Relaxed crystal structures

HfZr4O (C2/c), relaxed in r2SCAN:
{"group": "C2/c", "cell": {"a": 14.233, "b": 5.654, "c": 6.08, "beta": 104.61}, "sites": [["Hf", "4e", 0, 0.0855, 0.25], ["Zr", "8f", 0.0995, 0.4111, 0.9483], ["Zr", "8f", 0.2021, 0.0786, 0.6532], ["O", "4c", 0.25, 0.25, 0]]}

Zr36Be (P-3m1), no spin, relaxed in r2SCAN:
{"group": "P-3m1", "cell": {"a": 9.758, "c": 10.424}, "sites": [["Be", "1a", 0, 0, 0], ["Zr", "6i", 0.118, 0.882, 0.1407], ["Zr", "6i", 0.443, 0.557, 0.1283], ["Zr", "6i", 0.7777, 0.2223, 0.1223], ["Zr", "6i", 0.112, 0.888, 0.6254], ["Zr", "6i", 0.4452, 0.5548, 0.6297], ["Zr", "6i", 0.7753, 0.2247, 0.6175]]}
